Relaxed structures from a DFT study of the reaction SiH2(g) + H* → SiH3* (insertion in a surface bond) at a surface Ge atom on H-covered Ge(110)

They can include metastable forms and reference structures, such as a clean host or a free molecule. Learned potentials proposed many of the starting structures, and made any amorphous part.

A slab (Ge60H26Si), relaxed in r2SCAN+rVV10 with the first 24 atoms held:
87
Lattice="12.0007 0 0 0 11.3144 0 0 0 27.5" pbc="T T F"
H 0 0.889 6
H 4 0.889 6
H 8.001 0.889 6
H 2 3.354 6
H 6 3.354 6
H 10.001 3.354 6
H 0 6.546 6
H 4 6.546 6
H 8.001 6.546 6
H 2 9.011 6
H 6 9.011 6
H 10.001 9.011 6
Ge 0 0 7.257
Ge 4 0 7.257
Ge 8.001 0 7.257
Ge 2 4.243 7.257
Ge 6 4.243 7.257
Ge 10.001 4.243 7.257
Ge 0 5.657 7.257
Ge 4 5.657 7.257
Ge 8.001 5.657 7.257
Ge 2 9.9 7.257
Ge 6 9.9 7.257
Ge 10.001 9.9 7.257
Ge 0.001 1.416 9.235
Ge 4 1.415 9.236
Ge 7.999 1.416 9.236
Ge 2.002 2.829 9.235
Ge 5.999 2.83 9.236
Ge 10 2.828 9.236
Ge 0.001 7.074 9.234
Ge 4 7.07 9.246
Ge 7.999 7.073 9.235
Ge 2.001 8.483 9.235
Ge 5.999 8.483 9.235
Ge 10 8.481 9.233
Ge 2.001 4.247 11.225
Ge 6 4.247 11.226
Ge 10 4.25 11.223
Ge 0.001 5.663 11.227
Ge 7.999 5.663 11.228
Ge 2 9.896 11.227
Ge 6 9.894 11.227
Ge 10 9.893 11.224
Ge 4 11.309 11.223
Ge 8.002 11.309 11.223
Ge 11.997 11.308 11.222
Ge 4 5.665 11.254
Ge 4.001 1.413 13.209
Ge 8.007 1.418 13.207
Ge 11.992 1.415 13.205
Ge 1.994 2.815 13.199
Ge 6.003 2.82 13.205
Ge 10 2.836 13.211
Ge 0 7.071 13.226
Ge 8 7.072 13.227
Ge 1.995 8.493 13.231
Ge 6.004 8.492 13.231
Ge 10.001 8.485 13.224
Ge 3.999 7.083 13.264
Ge 8.012 0.004 15.185
Ge 11.995 0.004 15.185
Ge 2.002 4.234 15.169
Ge 5.993 4.24 15.176
Ge 9.999 4.256 15.19
Ge 0.007 5.629 15.19
Ge 3.995 5.635 15.241
Ge 7.991 5.632 15.191
Ge 1.995 9.941 15.189
Ge 6.012 9.941 15.188
Ge 10.003 9.924 15.19
Ge 4.003 11.313 15.19
H 4.002 0.901 16.438
H 8.016 0.904 16.436
H 11.99 0.905 16.434
H 1.994 3.34 16.426
H 6.003 3.344 16.431
H 9.999 3.353 16.438
H 0.016 6.522 16.445
H 7.986 6.526 16.447
H 10.009 9.034 16.447
H 1.983 9.054 16.448
H 6.031 9.057 16.446
Si 3.924 6.51 17.456
H 2.645 7.207 17.735
H 5.057 7.413 17.774
H 4.01 5.309 18.329
